Relaxed structures from a DFT study of these cases:
- bulk tetragonal (P4mm) KNbO3; stress-free
- bulk fcc Pt; stress-free
- a shorted capacitor of tetragonal (P4mm) KNbO3 (001) between Pt(001) electrodes; 17 cation planes thick, ending in KO, fcc Pt strained to fit the film, abrupt single-domain model

They can include metastable forms, forms that only their symmetry keeps from distorting, and reference structures, such as a clean host or a free molecule. Many lattices were held, and may come from another functional. Learned potentials proposed many of the starting structures, and made any amorphous part.

A periodic stack of film and electrode (9 K, 8 Nb, 25 O and 10 Pt atoms), relaxed in r2SCAN+rVV10 with its third lattice vector free:
52
Lattice="3.9696 0 0 0 3.9696 0 0 0 44.7025" pbc="T T T"
K 0 0 0.214
O 1.985 0 1.941
O 0 1.985 1.941
Nb 1.985 1.985 1.998
O 1.985 1.985 3.897
K 0 0 3.984
O 1.985 0 5.921
O 0 1.985 5.921
Nb 1.985 1.985 6.03
O 1.985 1.985 7.926
K 0 0 7.991
O 1.985 0 9.949
O 0 1.985 9.949
Nb 1.985 1.985 10.062
K 0 0 12.021
O 1.985 1.985 11.957
O 1.985 0 13.98
O 0 1.985 13.98
Nb 1.985 1.985 14.093
O 1.985 1.985 15.988
K 0 0 16.051
O 1.985 0 18.008
O 0 1.985 18.008
Nb 1.985 1.985 18.121
O 1.985 1.985 20.016
K 0 0 20.079
O 1.985 0 22.035
O 0 1.985 22.035
Nb 1.985 1.985 22.148
O 1.985 1.985 24.043
K 0 0 24.105
O 1.985 0 26.062
O 0 1.985 26.062
Nb 1.985 1.985 26.176
K 0 0 28.118
O 1.985 1.985 28.07
O 1.985 0 30.076
O 0 1.985 30.076
Nb 1.985 1.985 30.21
K 0 0 31.92
O 1.985 1.985 32.107
Pt 1.985 1.985 34.27
Pt 0 0 34.714
Pt 1.985 0 36.471
Pt 0 1.985 36.471
Pt 0 0 38.419
Pt 1.985 1.985 38.42
Pt 1.985 0 40.365
Pt 0 1.985 40.365
Pt 0 0 42.123
Pt 1.985 1.985 42.588
O 1.985 1.985 44.578
